Relaxed structures: P4/nmm SrHBr(001) on P63/mmc WSe2(0001)

5 cells of SrHBr(001) on 9 of WSe2(0001), with [110] along [1-100]; the film is strained by −0.3% and −4.1% in the plane and +3.4% along its normal. The learned potential PET-MAD placed the film on the substrate, for up to three pairs of terminations. DFT then relaxed up to 6 Å on each side of the interface, with the rest of the substrate held and the rest of the film rigid, and the same atoms of each slab alone.

The interface (30 Br, 30 H, 72 Se, 30 Sr and 36 W atoms), relaxed in r2SCAN+rVV10:
198
Lattice="0 5.7146 0 -14.8469 -2.8573 0 0 0 60.48" pbc="T T F"
Se -13.191 -1.912 6.852
Se -14.841 0.946 6.852
Se -11.541 0.946 6.852
Se -8.242 0.946 6.852
Se -4.942 0.946 6.852
Se -1.643 0.946 6.852
Se -9.892 3.803 6.852
Se -6.592 3.803 6.852
Se -3.293 3.803 6.852
W -14.843 -0.959 8.516
W -11.544 -0.959 8.516
W -8.245 -0.959 8.516
W -13.194 1.898 8.516
W -9.894 1.898 8.516
W -6.595 1.898 8.516
W -3.296 1.898 8.516
W -4.945 4.755 8.516
W -1.646 4.755 8.516
Se -13.193 -1.912 10.176
Se -14.843 0.945 10.176
Se -11.544 0.945 10.176
Se -8.245 0.945 10.176
Se -4.945 0.945 10.176
Se -1.646 0.945 10.176
Se -9.894 3.803 10.176
Se -6.595 3.802 10.176
Se -3.296 3.803 10.176
Se -11.548 -0.952 13.492
Se -8.248 -0.952 13.492
Se -4.949 -0.952 13.492
Se -13.197 1.905 13.492
Se -9.898 1.905 13.492
Se -6.599 1.905 13.492
Se -3.299 1.905 13.492
Se 0 1.905 13.492
Se -1.65 4.762 13.492
W -13.197 -1.905 15.158
W -9.898 -1.905 15.158
W -11.548 0.952 15.158
W -8.248 0.952 15.158
W -4.949 0.952 15.158
W -1.65 0.952 15.158
W -6.599 3.81 15.158
W -3.299 3.81 15.158
W 0 3.81 15.158
Se -11.548 -0.952 16.824
Se -8.248 -0.952 16.824
Se -4.949 -0.952 16.824
Se -13.197 1.905 16.824
Se -9.898 1.905 16.824
Se -6.599 1.905 16.824
Se -3.299 1.905 16.824
Se 0 1.905 16.824
Se -1.65 4.762 16.824
Se -13.197 -1.905 20.034
Se -9.898 -1.905 20.034
Se -11.548 0.952 20.034
Se -8.248 0.952 20.034
Se -4.949 0.952 20.034
Se -1.65 0.952 20.034
Se -6.599 3.81 20.034
Se -3.299 3.81 20.034
Se 0 3.81 20.034
W -11.548 -0.952 21.7
W -8.248 -0.952 21.7
W -4.949 -0.952 21.7
W -13.197 1.905 21.7
W -9.898 1.905 21.7
W -6.599 1.905 21.7
W -3.299 1.905 21.7
W 0 1.905 21.7
W -1.65 4.762 21.7
Se -13.197 -1.905 23.366
Se -9.898 -1.905 23.366
Se -11.548 0.952 23.366
Se -8.248 0.952 23.366
Se -4.949 0.952 23.366
Se -1.65 0.952 23.366
Se -6.599 3.81 23.366
Se -3.299 3.81 23.366
Se 0 3.81 23.366
Se -11.568 -0.929 26.643
Se -8.267 -0.926 26.636
Se -4.966 -0.93 26.636
Se -13.211 1.928 26.643
Se -9.918 1.931 26.639
Se -6.614 1.931 26.635
Se -3.319 1.931 26.636
Se -0.015 1.931 26.639
Se -1.666 4.789 26.636
W -13.217 -1.883 28.31
W -9.915 -1.878 28.304
W -11.563 0.974 28.31
W -8.265 0.982 28.299
W -4.966 0.974 28.302
W -1.668 0.982 28.299
W -6.617 3.836 28.302
W -3.315 3.835 28.302
W -0.017 3.837 28.304
Se -11.567 -0.936 29.974
Se -8.265 -0.915 29.965
Se -4.966 -0.936 29.968
Se -13.212 1.921 29.974
Se -9.911 1.935 29.97
Se -6.613 1.93 29.964
Se -3.32 1.929 29.964
Se -0.022 1.936 29.97
Se -1.667 4.799 29.966
Br -13.921 -2.326 33.311
Br -10.95 0.535 33.312
Br -5.013 0.544 33.318
Br -7.981 3.369 33.316
Br -2.045 3.37 33.314
Sr -13.92 0.529 34.588
Sr -7.984 0.522 34.606
Sr -2.043 0.523 34.604
Sr -10.952 3.387 34.59
Sr -5.013 3.388 34.595
H -12.437 -0.899 35.96
H -9.469 -0.904 35.964
H -6.498 -0.902 35.967
H -12.436 1.958 35.96
H -9.469 1.958 35.966
H -6.498 1.957 35.969
H -3.528 1.957 35.968
H -0.557 1.958 35.964
H -3.528 4.813 35.966
H -0.557 4.81 35.963
Sr -13.919 -2.329 37.349
Sr -10.954 0.529 37.35
Sr -5.012 0.529 37.354
Sr -7.983 3.384 37.354
Sr -2.043 3.384 37.353
Br -13.921 0.528 38.555
Br -7.982 0.528 38.555
Br -2.043 0.528 38.555
Br -10.952 3.385 38.555
Br -5.013 3.385 38.555
Br -13.919 -2.33 40.809
Br -10.95 0.528 40.809
Br -5.011 0.528 40.809
Br -7.98 3.385 40.809
Br -2.042 3.385 40.809
Sr -13.921 0.527 42.027
Sr -7.982 0.527 42.027
Sr -2.043 0.527 42.027
Sr -10.951 3.384 42.027
Sr -5.013 3.384 42.027
H -12.438 -0.902 43.428
H -9.466 -0.903 43.427
H -6.499 -0.902 43.428
H -12.436 1.955 43.427
H -9.468 1.956 43.428
H -6.497 1.955 43.427
H -3.53 1.956 43.428
H -0.558 1.955 43.427
H -3.528 4.812 43.427
H -0.56 4.813 43.428
Sr -13.921 -2.33 44.826
Sr -10.952 0.528 44.826
Sr -5.013 0.528 44.826
Sr -7.983 3.385 44.826
Sr -2.044 3.385 44.826
Br -13.921 0.528 46.045
Br -7.982 0.528 46.045
Br -2.043 0.528 46.045
Br -10.952 3.385 46.045
Br -5.013 3.385 46.045
Br -13.919 -2.33 48.299
Br -10.95 0.528 48.299
Br -5.011 0.528 48.299
Br -7.98 3.385 48.299
Br -2.042 3.385 48.299
Sr -13.928 0.529 49.532
Sr -7.989 0.529 49.532
Sr -2.051 0.529 49.532
Sr -10.959 3.386 49.532
Sr -5.02 3.386 49.532
H -12.439 -0.9 50.92
H -9.472 -0.903 50.92
H -6.5 -0.9 50.92
H -12.441 1.955 50.92
H -9.47 1.957 50.92
H -6.503 1.955 50.92
H -3.531 1.957 50.92
H -0.564 1.955 50.92
H -3.533 4.812 50.92
H -0.561 4.815 50.92
Sr -13.922 -2.328 52.297
Sr -10.953 0.529 52.297
Sr -5.014 0.529 52.297
Sr -7.984 3.387 52.297
Sr -2.045 3.387 52.297
Br -13.922 0.531 53.631
Br -7.983 0.531 53.631
Br -2.044 0.531 53.631
Br -10.953 3.388 53.631
Br -5.014 3.388 53.631

The strained slab of P4/nmm SrHBr(001) alone (30 Br, 30 H and 30 Sr atoms), relaxed in r2SCAN+rVV10:
90
Lattice="0 5.7146 0 -14.8469 -2.8573 0 0 0 33.6" pbc="T T F"
Br -13.92 -2.325 6.63
Br -10.951 0.532 6.63
Br -5.012 0.532 6.63
Br -7.981 3.389 6.63
Br -2.042 3.389 6.63
Sr -13.92 0.532 7.936
Sr -7.981 0.532 7.936
Sr -2.043 0.532 7.936
Sr -10.951 3.389 7.936
Sr -5.012 3.389 7.936
H -12.436 -0.898 9.32
H -9.466 -0.898 9.32
H -6.497 -0.897 9.32
H -12.435 1.959 9.32
H -9.466 1.96 9.32
H -6.497 1.959 9.32
H -3.527 1.96 9.32
H -0.558 1.959 9.32
H -3.527 4.817 9.32
H -0.558 4.817 9.32
Sr -13.92 -2.327 10.71
Sr -10.951 0.531 10.71
Sr -5.012 0.531 10.71
Sr -7.981 3.388 10.71
Sr -2.042 3.388 10.71
Br -13.919 0.53 11.929
Br -7.981 0.53 11.929
Br -2.042 0.53 11.929
Br -10.95 3.387 11.929
Br -5.011 3.387 11.929
Br -13.918 -2.328 14.183
Br -10.948 0.53 14.183
Br -5.009 0.53 14.183
Br -7.979 3.387 14.183
Br -2.04 3.387 14.183
Sr -13.919 0.529 15.402
Sr -7.98 0.529 15.402
Sr -2.042 0.529 15.402
Sr -10.95 3.386 15.402
Sr -5.011 3.386 15.402
H -12.436 -0.9 16.802
H -9.465 -0.901 16.801
H -6.497 -0.9 16.802
H -12.434 1.957 16.801
H -9.467 1.958 16.802
H -6.495 1.957 16.801
H -3.528 1.958 16.802
H -0.557 1.957 16.801
H -3.526 4.814 16.801
H -0.559 4.815 16.802
Sr -13.92 -2.328 18.201
Sr -10.95 0.53 18.201
Sr -5.012 0.53 18.201
Sr -7.981 3.387 18.201
Sr -2.042 3.387 18.201
Br -13.919 0.53 19.419
Br -7.981 0.53 19.419
Br -2.042 0.53 19.419
Br -10.95 3.387 19.419
Br -5.011 3.387 19.419
Br -13.918 -2.328 21.673
Br -10.948 0.53 21.673
Br -5.009 0.53 21.673
Br -7.979 3.387 21.673
Br -2.04 3.387 21.673
Sr -13.927 0.531 22.907
Sr -7.988 0.531 22.907
Sr -2.049 0.531 22.907
Sr -10.957 3.388 22.907
Sr -5.018 3.388 22.907
H -12.437 -0.898 24.294
H -9.47 -0.901 24.294
H -6.499 -0.898 24.294
H -12.44 1.957 24.294
H -9.468 1.959 24.294
H -6.501 1.957 24.294
H -3.529 1.959 24.294
H -0.562 1.957 24.294
H -3.532 4.814 24.294
H -0.56 4.817 24.294
Sr -13.921 -2.326 25.672
Sr -10.951 0.531 25.672
Sr -5.013 0.531 25.672
Sr -7.982 3.389 25.672
Sr -2.043 3.389 25.672
Br -13.92 0.533 27.005
Br -7.982 0.533 27.005
Br -2.043 0.533 27.005
Br -10.951 3.39 27.005
Br -5.012 3.39 27.005
